Relaxed structures from a DFT study of these cases:
- N on O's site near the interface of amorphous HfO2 on amorphous InGa3Zn2O8
- N on O's site with added H near the interface of amorphous HfO2 on amorphous InGa3Zn2O8

They can include metastable forms and reference structures, such as a clean host or a free molecule. Learned potentials proposed many of the starting structures, and made any amorphous part.

A periodic cell (Ga30HHf40In10NO159Zn20, charge +1, net moment 1 μB), relaxed in r2SCAN:
261
Lattice="11 0 0 0 11 0 0 0 25.96" pbc="T T T"
O 6.246 8.415 0.018
Ga 0.844 4.858 0.143
O 0.603 1.299 0.35
Ga 1.795 9.36 0.538
O 4.507 5.739 0.7
O 4.29 10.966 0.664
O 10.25 5.849 0.925
O 0.451 8.116 0.857
O 3.426 8.446 0.9
Zn 4.778 1.867 0.956
In 9.742 2.415 1.069
O 7.711 9.951 1.309
O 1.801 5.531 1.626
Zn 7.29 0.827 1.709
O 7.167 5.839 1.685
Zn 7.056 7.968 1.773
In 9.798 9.785 1.813
O 1.059 10.363 1.946
Zn 5.694 4.548 1.987
Ga 1.399 1.263 2.096
O 3.147 2.006 2.13
O 6.23 2.603 2.123
Ga 4.503 9.748 2.091
O 0.573 2.998 2.329
Ga 0.49 6.781 2.258
In 3.458 6.771 2.395
O 8.984 7.772 2.357
O 9.345 0.841 2.471
Ga 8.873 5.639 2.506
O 8.966 3.738 2.573
Zn 2.555 3.824 2.567
O 5.227 8.044 2.87
O 5.781 0.027 2.979
O 1.705 7.843 3.158
O 4.202 4.871 3.256
O 10.557 5.816 3.545
O 3.355 10.148 3.491
Zn 7.568 2.878 3.567
Zn 4.057 1.003 3.657
Ga 1.519 9.646 3.74
Ga 0.056 4.041 3.798
O 10.336 9.604 4.001
O 1.17 0.736 4.059
O 8.139 6.038 4.296
O 1.811 4.25 4.442
In 10.083 0.768 4.5
In 9.056 7.925 4.501
Ga 6.737 10.588 4.466
Ga 5.447 7.778 4.731
O 7.075 8.821 4.733
O 3.47 6.869 4.837
O 8.029 0.891 4.948
Ga 3.389 5.012 4.947
O 10.229 2.939 5.024
O 6.662 3.508 5.088
O 3.686 2.03 5.179
Ga 7.232 5.147 5.566
O 1.66 9.288 5.638
O 5.823 6.298 5.755
O 5.856 0.208 5.967
In 1.916 1.259 5.964
Zn 5.138 2.805 6.076
Ga 2.772 7.946 6.141
O 4.598 8.568 6.391
O 9.715 7.889 6.477
O 10.826 0.34 6.569
O 3.877 4.414 6.645
Zn 10.998 9.32 6.665
Ga 7.454 1.056 6.754
Ga 10.478 3.39 6.78
H 3.115 3.881 6.931
Ga 4.749 10.291 7.086
O 1.188 2.789 7.239
O 10.521 5.135 7.303
O 7.902 5.169 7.316
N 2.968 10.914 7.287
Zn 5.611 7.064 7.477
O 6.332 2.311 7.554
O 9.148 2.304 7.586
Ga 9.114 6.587 7.635
O 2.08 7.357 7.739
O 8.312 10.729 7.793
Ga 9.926 0.594 8.223
Zn 0.913 5.864 8.309
O 7.364 7.598 8.276
O 5.774 10.368 8.6
In 7.736 3.555 8.687
O 0.349 9.774 8.656
Ga 7.434 9.393 8.865
Ga 2.164 10.255 8.873
Zn 1.71 2.617 9.012
O 4.562 6.496 9.032
Zn 5.5 1.457 9.142
O 3.769 2.852 9.114
O 10.2 6.879 9.219
Ga 4.212 4.603 9.543
Ga 2.847 7.346 9.498
O 3.456 9.123 9.605
O 2.307 5.462 9.704
O 1.926 0.731 9.916
O 6.134 4.558 9.879
O 7.192 1.981 10.048
Ga 10.694 8.671 10.027
O 9.928 1.002 10.053
O 8.935 9.328 10.136
In 6.407 6.67 10.251
O 8.915 4.13 10.43
O 6.439 8.847 10.517
O 1.312 7.842 10.618
O 4.809 0.694 10.744
Ga 9.583 5.846 10.691
Ga 4.852 9.866 10.692
O 1.249 3.089 10.8
Ga 8.317 0.915 11.022
Zn 0.498 0.426 11.151
In 3.269 1.962 11.177
O 8.218 6.867 11.243
Zn 7.157 3.47 11.505
O 3.716 4.146 11.463
Ga 1.847 4.789 11.518
O 10.972 5.258 11.716
Ga 7.982 8.825 11.726
O 5.127 6.724 11.91
O 0.068 9.612 11.879
In 10.233 3.126 12.013
O 7.713 10.683 12.236
O 4.524 9.396 12.417
O 8.319 2.12 12.484
Ga 1.131 8.051 12.509
Ga 4.805 5.112 12.591
O 0.005 1.323 12.815
O 2.125 6.332 12.823
O 2.833 0.959 12.929
O 6.257 4.108 13.021
Zn 5.713 8.111 13.234
O 1.446 3.772 13.296
O 10.593 7.384 13.401
O 7.616 8.257 13.413
Zn 10.375 10.434 13.483
Zn 3.451 10.228 13.66
O 9.805 4.123 13.855
Hf 0.262 5.52 13.896
Hf 7.411 0.815 14.106
Hf 1.591 1.979 14.102
O 2.103 8.622 14.065
O 4.278 5.225 14.385
Zn 8.931 7.443 14.562
O 5.725 2.018 14.734
Hf 3.179 6.939 14.727
O 8.929 10.69 14.746
O 4.922 7.936 14.989
O 0.547 10.817 15.048
Hf 5.735 4.004 15.079
O 8.463 2.141 15.343
O 6.126 10.608 15.266
O 1.666 5.673 15.381
O 3.049 2.443 15.504
O 3.291 10.572 15.543
O 7.334 5.053 15.601
O 10.066 5.953 15.612
O 0.412 2.227 15.741
Hf 9.139 4.083 15.835
Hf 9.957 0.867 16.105
Hf 4.604 0.968 16.136
O 7.949 7.87 16.18
Hf 1.548 9.472 16.172
Hf 6.173 8.868 16.441
O 2.695 7.686 16.608
O 10.986 8.11 16.702
O 5.398 3.974 17.054
O 10.963 4.133 17.07
Hf 0.689 6.216 17.099
Hf 1.837 3.003 17.159
O 10.141 10.393 17.488
O 5.964 1.226 17.611
O 5.479 7.203 17.572
O 8.443 4.284 17.741
Hf 9.137 8.505 17.75
Hf 6.856 5.643 17.816
O 9.528 1.849 17.873
O 3.503 1.877 17.893
O 4.934 9.744 17.904
O 7.499 9.715 17.897
O 2.139 10.1 17.907
O 2.191 4.838 18.018
Hf 3.684 8.095 18.439
O 1.05 1.789 18.556
O 8.242 6.86 18.699
Hf 5.28 2.853 18.807
Hf 10.063 3.66 18.915
O 10.754 5.778 18.917
O 1.656 7.524 18.986
Hf 10.076 0.428 19.245
Hf 6.418 10.959 19.216
Hf 2.685 0.507 19.321
O 6.094 4.776 19.437
O 10.139 8.456 19.546
O 3.838 6.468 19.675
O 6.925 2.107 19.793
Hf 1.788 5.632 19.928
O 4.64 0.945 19.99
O 3.265 9.436 20.088
O 8.367 10.82 20.115
O 0.774 10.808 20.189
O 0.742 3.905 20.323
O 8.874 4.541 20.294
O 9.867 2.09 20.447
O 4.185 3.454 20.428
Hf 9.464 6.519 20.459
Hf 0.968 8.789 20.512
O 6.139 9.757 20.912
O 2.377 1.605 21.127
Hf 4.745 5.335 21.179
Hf 7.602 3.275 21.276
O 0.409 6.803 21.273
O 8.056 7.705 21.323
Hf 0.569 2.279 21.513
O 2.663 5.602 21.75
Hf 8.094 9.65 21.804
Hf 4.377 9.059 21.857
O 10.262 9.474 21.935
Hf 4.217 2.019 21.996
O 6.64 4.918 21.988
O 5.289 7.193 22.01
O 2.283 8.454 22.14
O 6.228 2.151 22.503
O 9.133 5.748 22.51
O 4.243 10.974 22.521
O 8.709 2.794 22.91
O 4.242 3.977 22.895
Hf 7.227 6.701 22.947
O 0.496 3.465 23.111
Hf 1.63 6.781 23.068
O 0.435 0.933 23.215
O 7.136 8.748 23.465
O 8.659 10.774 23.486
Hf 10.656 10.161 23.737
Hf 9.681 4.343 23.821
O 3.179 1.722 24.023
O 0.346 8.222 23.979
O 4.255 8.927 24.003
Hf 7.106 2.215 24.396
O 5.782 5.973 24.449
O 3.084 6.354 24.406
O 0.29 5.796 24.486
Hf 3.931 10.865 24.554
O 6.074 0.33 24.701
Hf 1.274 2.164 24.655
Hf 4.127 4.481 24.776
O 8.41 6.72 24.757
O 8.034 3.969 25.004
O 1.928 10.308 24.951
Hf 7.488 9.95 25.134
Hf 4.625 7.459 25.326
O 5.43 3.021 25.408
Hf 10.174 7.365 25.375
O 10.668 3.489 25.504
O 2.32 3.816 25.476
O 9.592 9.432 25.489
Zn 7.214 5.512 25.775
O 8.207 1.316 25.892

A periodic cell (Ga30HHf40In10NO159Zn20, charge +2), relaxed in r2SCAN:
261
Lattice="11 0 0 0 11 0 0 0 25.96" pbc="T T T"
O 6.275 8.395 0.017
Ga 0.848 4.849 0.148
O 0.599 1.298 0.356
Ga 1.801 9.35 0.536
O 4.52 5.73 0.693
O 4.302 10.964 0.662
O 10.255 5.843 0.936
O 0.45 8.112 0.865
O 3.437 8.441 0.89
Zn 4.771 1.869 0.959
In 9.736 2.41 1.074
O 7.686 9.95 1.317
O 1.814 5.522 1.624
Zn 7.269 0.823 1.713
O 7.171 5.837 1.683
Zn 7.062 7.953 1.768
In 9.803 9.779 1.808
O 1.069 10.361 1.94
Zn 5.709 4.537 2.002
Ga 1.399 1.264 2.103
O 3.15 2.006 2.136
O 6.238 2.591 2.134
Ga 4.509 9.747 2.091
O 0.572 2.996 2.343
Ga 0.504 6.765 2.257
O 8.962 7.774 2.344
In 3.478 6.766 2.382
O 9.333 0.827 2.465
Ga 8.877 5.622 2.51
O 8.945 3.724 2.571
Zn 2.567 3.824 2.58
O 5.24 8.046 2.861
O 5.788 0.031 2.986
O 1.724 7.84 3.136
O 4.218 4.877 3.261
O 10.56 5.814 3.546
O 3.365 10.143 3.492
Zn 7.588 2.836 3.601
Zn 4.055 0.999 3.664
Ga 1.523 9.645 3.725
Ga 0.076 4.043 3.817
O 10.325 9.597 3.975
O 1.176 0.725 4.063
O 8.142 6.035 4.292
O 1.83 4.275 4.443
In 10.09 0.761 4.5
In 9.054 7.925 4.5
Ga 6.74 10.591 4.482
Ga 5.446 7.785 4.732
O 7.079 8.822 4.729
O 3.48 6.898 4.834
O 8.027 0.917 4.933
O 10.226 2.939 5.022
Ga 3.407 5.042 4.954
O 6.663 3.504 5.101
O 3.682 2.026 5.182
Ga 7.231 5.149 5.564
O 1.617 9.24 5.597
O 5.819 6.295 5.749
O 5.877 0.209 5.988
In 1.932 1.199 5.994
Zn 5.131 2.807 6.073
Ga 2.792 7.978 6.155
O 4.617 8.579 6.4
O 9.712 7.884 6.476
O 10.811 0.322 6.559
O 3.871 4.414 6.647
Zn 0.004 9.305 6.683
Ga 7.471 1.078 6.756
Ga 10.479 3.372 6.784
H 3.102 3.878 6.911
Ga 4.736 10.318 7.102
O 1.181 2.759 7.241
O 10.523 5.12 7.307
O 7.902 5.167 7.313
N 2.985 10.912 7.299
Zn 5.612 7.068 7.473
O 6.316 2.313 7.564
O 9.127 2.29 7.574
Ga 9.119 6.579 7.631
O 2.083 7.367 7.739
O 8.306 10.727 7.787
Ga 9.93 0.571 8.223
Zn 0.923 5.861 8.293
O 7.363 7.593 8.277
O 5.769 10.369 8.633
In 7.734 3.562 8.687
O 0.354 9.8 8.66
Ga 7.439 9.391 8.855
Ga 2.192 10.291 8.861
Zn 1.72 2.592 9.009
O 4.566 6.505 9.036
Zn 5.47 1.48 9.136
O 3.787 2.852 9.134
O 10.2 6.878 9.213
Ga 4.209 4.615 9.547
Ga 2.844 7.357 9.498
O 3.446 9.129 9.64
O 2.311 5.469 9.698
O 6.136 4.567 9.889
O 1.923 0.734 9.952
O 9.915 1.012 10.048
O 7.164 1.986 10.049
Ga 10.703 8.672 10.013
O 8.944 9.326 10.118
In 6.412 6.676 10.248
O 8.912 4.132 10.427
O 6.456 8.84 10.522
O 1.303 7.836 10.62
Ga 4.88 9.876 10.643
Ga 9.586 5.849 10.685
O 4.817 0.71 10.751
O 1.256 3.102 10.793
Ga 8.307 0.921 11.015
Zn 0.478 0.415 11.149
In 3.258 1.975 11.194
O 8.224 6.871 11.253
Zn 7.148 3.485 11.506
O 3.718 4.168 11.468
Ga 1.845 4.8 11.51
O 10.97 5.262 11.716
Ga 8.006 8.828 11.712
O 5.122 6.762 11.916
O 0.051 9.608 11.882
In 10.234 3.13 12.005
O 7.738 10.679 12.236
O 4.604 9.484 12.421
O 8.302 2.129 12.475
Ga 1.119 8.055 12.506
Ga 4.8 5.14 12.595
O 10.995 1.326 12.811
O 2.12 6.337 12.824
O 2.837 0.96 12.941
O 6.257 4.139 13.019
Zn 5.723 8.136 13.219
O 1.441 3.77 13.295
O 10.592 7.386 13.413
O 7.623 8.266 13.409
Zn 10.364 10.438 13.483
Zn 3.448 10.233 13.656
O 9.799 4.122 13.851
Hf 0.261 5.515 13.894
O 2.119 8.638 14.041
Hf 7.406 0.817 14.106
Hf 1.577 1.977 14.104
O 4.276 5.238 14.388
Zn 8.946 7.454 14.574
O 5.72 2.026 14.724
Hf 3.175 6.945 14.724
O 8.921 10.687 14.75
O 4.924 7.954 14.966
O 0.545 10.823 15.044
Hf 5.734 4.011 15.075
O 8.456 2.141 15.338
O 6.122 10.615 15.265
O 1.663 5.68 15.38
O 3.038 2.444 15.506
O 3.293 10.572 15.545
O 7.331 5.06 15.602
O 10.062 5.954 15.612
O 0.401 2.229 15.743
Hf 9.134 4.083 15.83
Hf 9.95 0.867 16.105
Hf 4.596 0.982 16.131
O 7.948 7.88 16.173
Hf 1.545 9.48 16.173
Hf 6.17 8.877 16.439
O 2.694 7.699 16.599
O 10.982 8.112 16.698
O 5.395 3.969 17.049
O 10.958 4.136 17.067
Hf 0.683 6.217 17.096
Hf 1.83 3.003 17.159
O 10.145 10.394 17.49
O 5.954 1.224 17.612
O 5.469 7.203 17.554
O 8.436 4.283 17.737
Hf 6.853 5.645 17.809
Hf 9.137 8.509 17.751
O 9.519 1.85 17.873
O 3.495 1.88 17.896
O 4.936 9.74 17.913
O 7.497 9.719 17.895
O 2.141 10.099 17.909
O 2.187 4.839 18.017
Hf 3.679 8.101 18.433
O 1.039 1.79 18.559
O 8.239 6.863 18.691
Hf 5.274 2.855 18.805
Hf 10.056 3.66 18.91
O 10.752 5.776 18.916
O 1.656 7.52 18.985
Hf 10.076 0.433 19.245
Hf 6.414 10.959 19.218
Hf 2.676 0.511 19.325
O 6.079 4.785 19.429
O 10.14 8.453 19.546
O 3.84 6.471 19.673
O 6.918 2.104 19.796
Hf 1.784 5.625 19.925
O 4.632 0.944 19.994
O 3.258 9.431 20.091
O 8.367 10.817 20.114
O 0.771 10.805 20.19
O 0.733 3.907 20.327
O 8.86 4.541 20.28
O 4.177 3.455 20.425
O 9.853 2.094 20.454
Hf 9.466 6.515 20.453
Hf 0.969 8.787 20.514
O 6.141 9.757 20.92
O 2.365 1.61 21.13
Hf 4.754 5.33 21.174
Hf 7.617 3.261 21.279
O 0.413 6.799 21.274
O 8.057 7.702 21.318
Hf 0.556 2.285 21.522
O 2.674 5.607 21.745
Hf 8.099 9.645 21.8
Hf 4.376 9.056 21.854
O 10.265 9.47 21.94
Hf 4.208 2.014 21.989
O 6.645 4.906 21.983
O 5.296 7.189 22.009
O 2.282 8.452 22.148
O 6.222 2.151 22.505
O 9.138 5.731 22.49
O 4.23 10.97 22.518
O 8.705 2.794 22.927
O 4.242 3.978 22.891
Hf 7.234 6.687 22.936
O 0.484 3.468 23.121
Hf 1.626 6.78 23.07
O 0.43 0.93 23.219
O 7.161 8.73 23.476
O 8.659 10.774 23.488
Hf 10.658 10.156 23.741
Hf 9.668 4.353 23.842
O 3.174 1.721 24.022
O 0.342 8.216 23.988
O 4.272 8.927 24.003
Hf 7.099 2.203 24.393
O 5.79 5.965 24.442
O 3.089 6.354 24.407
O 0.295 5.793 24.495
Hf 3.925 10.865 24.55
O 6.068 0.322 24.686
Hf 1.267 2.162 24.658
O 8.435 6.652 24.741
Hf 4.125 4.474 24.779
O 1.926 10.301 24.95
O 8.034 3.937 25.037
Hf 7.488 9.954 25.123
Hf 4.632 7.452 25.314
O 5.426 3.013 25.408
Hf 10.173 7.356 25.383
O 10.666 3.486 25.514
O 2.321 3.811 25.476
O 9.581 9.422 25.499
Zn 7.204 5.49 25.775
O 8.186 1.278 25.906

A periodic cell (Ga30HHf40In10NO159Zn20), relaxed in r2SCAN:
261
Lattice="11 0 0 0 11 0 0 0 25.96" pbc="T T T"
O 6.273 8.385 0.004
Ga 0.847 4.842 0.144
O 0.609 1.297 0.356
Ga 1.802 9.34 0.543
O 4.514 5.726 0.686
O 4.304 10.957 0.658
O 0.473 8.081 0.828
O 10.255 5.831 0.917
O 3.445 8.441 0.882
Zn 4.78 1.861 0.966
In 9.737 2.415 1.077
O 7.697 9.952 1.306
O 1.813 5.504 1.617
Zn 7.288 0.828 1.718
O 7.16 5.83 1.69
Zn 7.051 7.96 1.786
In 9.78 9.787 1.819
O 1.043 10.346 1.936
Zn 5.718 4.525 2.032
Ga 1.392 1.255 2.116
O 3.141 2.002 2.113
O 6.24 2.585 2.13
Ga 4.511 9.743 2.095
Ga 0.501 6.757 2.243
O 0.567 2.992 2.345
O 8.98 7.758 2.335
In 3.47 6.76 2.388
O 9.337 0.849 2.471
Ga 8.868 5.631 2.514
O 8.942 3.732 2.564
Zn 2.567 3.811 2.596
O 5.232 8.042 2.863
O 5.778 0.019 2.987
O 1.727 7.83 3.1
O 4.214 4.88 3.261
O 10.555 5.813 3.533
O 3.346 10.143 3.474
Zn 7.6 2.828 3.606
Zn 4.053 0.995 3.653
Ga 1.511 9.622 3.723
Ga 0.071 4.047 3.816
O 10.29 9.611 3.963
O 1.18 0.726 4.062
O 8.143 6.04 4.298
O 1.818 4.308 4.432
In 10.1 0.77 4.513
In 9.056 7.929 4.498
Ga 6.739 10.594 4.481
Ga 5.433 7.791 4.741
O 7.077 8.822 4.712
O 3.485 6.899 4.839
O 8.029 0.923 4.933
O 10.211 2.955 5.023
Ga 3.405 5.041 4.96
O 3.672 2.083 5.116
O 6.637 3.527 5.064
Ga 7.223 5.151 5.565
O 1.564 9.188 5.556
O 5.828 6.311 5.765
O 5.881 0.211 5.983
In 1.987 1.168 6.009
Zn 5.129 2.779 6.063
Ga 2.786 8.007 6.146
O 4.615 8.6 6.388
O 9.705 7.893 6.477
O 10.813 0.327 6.556
O 3.871 4.415 6.651
Zn 0.013 9.314 6.694
Ga 7.471 1.061 6.763
Ga 10.496 3.371 6.787
H 3.107 3.87 6.915
Ga 4.711 10.352 7.114
O 1.192 2.761 7.231
O 10.532 5.126 7.301
O 7.911 5.163 7.309
N 3.054 0.053 7.382
O 6.335 2.323 7.542
Zn 5.604 7.11 7.477
O 9.15 2.294 7.59
Ga 9.122 6.579 7.625
O 2.087 7.381 7.736
O 8.325 10.727 7.792
Ga 9.949 0.571 8.232
Zn 0.935 5.871 8.279
O 7.367 7.595 8.287
O 5.794 10.353 8.619
In 7.732 3.555 8.681
O 0.355 9.838 8.669
Ga 2.228 10.35 8.845
Ga 7.435 9.397 8.862
Zn 1.739 2.563 8.999
O 4.565 6.524 9.036
Zn 5.446 1.464 9.105
O 3.775 2.884 9.137
O 10.204 6.89 9.204
Ga 4.209 4.636 9.541
Ga 2.841 7.388 9.494
O 2.311 5.498 9.701
O 3.442 9.148 9.653
O 6.136 4.579 9.887
O 1.913 0.743 10.004
O 7.164 1.996 10.042
Ga 10.704 8.692 10.005
O 9.912 1.021 10.067
O 8.943 9.332 10.132
In 6.413 6.687 10.249
O 8.918 4.141 10.423
O 6.451 8.849 10.539
O 1.291 7.852 10.623
Ga 9.588 5.86 10.673
Ga 4.867 9.889 10.68
O 4.825 0.718 10.755
O 1.229 3.127 10.781
Ga 8.291 0.933 11.011
Zn 0.468 0.422 11.173
In 3.278 1.98 11.181
O 8.227 6.872 11.252
Zn 7.141 3.482 11.494
O 3.707 4.173 11.467
Ga 1.84 4.815 11.492
O 10.967 5.284 11.72
Ga 7.996 8.831 11.723
O 5.139 6.741 11.921
O 0.048 9.62 11.899
In 10.237 3.129 11.98
O 7.727 10.694 12.24
O 4.55 9.437 12.424
O 8.311 2.136 12.481
Ga 1.122 8.073 12.508
Ga 4.805 5.128 12.586
O 0.015 1.344 12.847
O 2.121 6.359 12.822
O 2.87 1.007 12.963
O 6.245 4.107 13.025
Zn 5.72 8.137 13.23
O 1.465 3.807 13.292
O 10.599 7.404 13.424
O 7.623 8.276 13.415
Zn 10.355 10.436 13.493
Zn 3.456 10.252 13.656
O 9.824 4.113 13.852
Hf 0.261 5.532 13.886
Hf 7.413 0.825 14.097
Hf 1.606 2.027 14.092
O 2.112 8.642 14.063
O 4.267 5.236 14.381
Zn 8.937 7.47 14.56
O 5.733 2.021 14.733
Hf 3.177 6.95 14.714
O 8.908 10.691 14.759
O 4.921 7.945 14.988
Hf 5.708 4.005 15.075
O 0.503 10.764 15.069
O 8.479 2.147 15.339
O 6.119 10.614 15.273
O 1.662 5.689 15.374
O 3.076 2.486 15.511
O 3.279 10.595 15.545
O 7.31 5.056 15.597
O 10.057 5.96 15.609
O 0.46 2.175 15.763
Hf 9.12 4.099 15.814
Hf 9.957 0.859 16.109
Hf 4.605 0.978 16.132
O 7.947 7.878 16.178
Hf 1.555 9.466 16.167
Hf 6.168 8.869 16.438
O 2.7 7.684 16.607
O 10.985 8.109 16.713
O 10.957 4.119 17.046
O 5.396 3.96 17.058
Hf 0.68 6.211 17.089
Hf 1.842 2.994 17.165
O 10.11 10.39 17.505
O 5.958 1.215 17.617
O 5.476 7.194 17.568
O 8.438 4.278 17.728
Hf 6.846 5.634 17.814
Hf 9.132 8.5 17.753
O 9.528 1.843 17.881
O 3.498 1.866 17.898
O 4.928 9.731 17.912
O 7.486 9.702 17.911
O 2.13 10.102 17.91
O 2.182 4.835 18.014
Hf 3.683 8.085 18.438
O 1.046 1.792 18.577
O 8.236 6.85 18.693
Hf 5.278 2.844 18.812
Hf 10.06 3.653 18.901
O 10.748 5.767 18.906
O 1.653 7.517 18.986
Hf 6.412 10.948 19.223
Hf 10.071 0.426 19.256
Hf 2.676 0.501 19.327
O 6.081 4.771 19.433
O 10.136 8.443 19.548
O 3.834 6.458 19.676
O 6.923 2.097 19.794
Hf 1.783 5.627 19.925
O 4.634 0.935 19.995
O 3.258 9.426 20.09
O 8.362 10.814 20.122
O 0.769 10.798 20.194
O 0.731 3.905 20.322
O 8.86 4.53 20.27
O 4.178 3.444 20.429
Hf 9.462 6.504 20.45
O 9.853 2.091 20.457
Hf 0.965 8.778 20.512
O 6.137 9.746 20.923
O 2.368 1.603 21.134
Hf 4.743 5.322 21.18
Hf 7.616 3.257 21.279
O 0.408 6.792 21.266
O 8.054 7.691 21.314
Hf 0.56 2.284 21.519
O 2.659 5.588 21.747
Hf 8.097 9.633 21.808
Hf 4.371 9.047 21.858
O 10.261 9.465 21.934
Hf 4.212 2.009 22.001
O 6.641 4.899 21.981
O 5.291 7.181 22.006
O 2.281 8.441 22.142
O 6.228 2.137 22.496
O 9.136 5.722 22.479
O 4.23 10.962 22.518
O 8.706 2.794 22.924
O 4.245 3.968 22.895
Hf 7.233 6.679 22.939
O 0.479 3.462 23.116
Hf 1.629 6.765 23.069
O 0.43 0.923 23.216
O 7.168 8.718 23.475
O 8.661 10.764 23.485
Hf 10.655 10.149 23.739
Hf 9.662 4.355 23.845
O 3.173 1.708 24.021
O 0.333 8.205 23.966
O 4.268 8.918 23.999
Hf 7.105 2.197 24.397
O 5.79 5.957 24.438
O 3.092 6.349 24.396
O 0.295 5.784 24.483
Hf 3.925 10.853 24.556
O 6.069 0.313 24.682
Hf 1.267 2.155 24.658
O 8.439 6.629 24.732
Hf 4.131 4.471 24.783
O 8.026 3.94 25.029
O 1.926 10.288 24.95
Hf 7.488 9.948 25.141
Hf 4.636 7.447 25.324
O 5.425 3.001 25.402
Hf 10.174 7.351 25.376
O 10.665 3.478 25.506
O 2.318 3.809 25.456
O 9.586 9.412 25.489
Zn 7.198 5.49 25.785
O 8.207 1.286 25.879
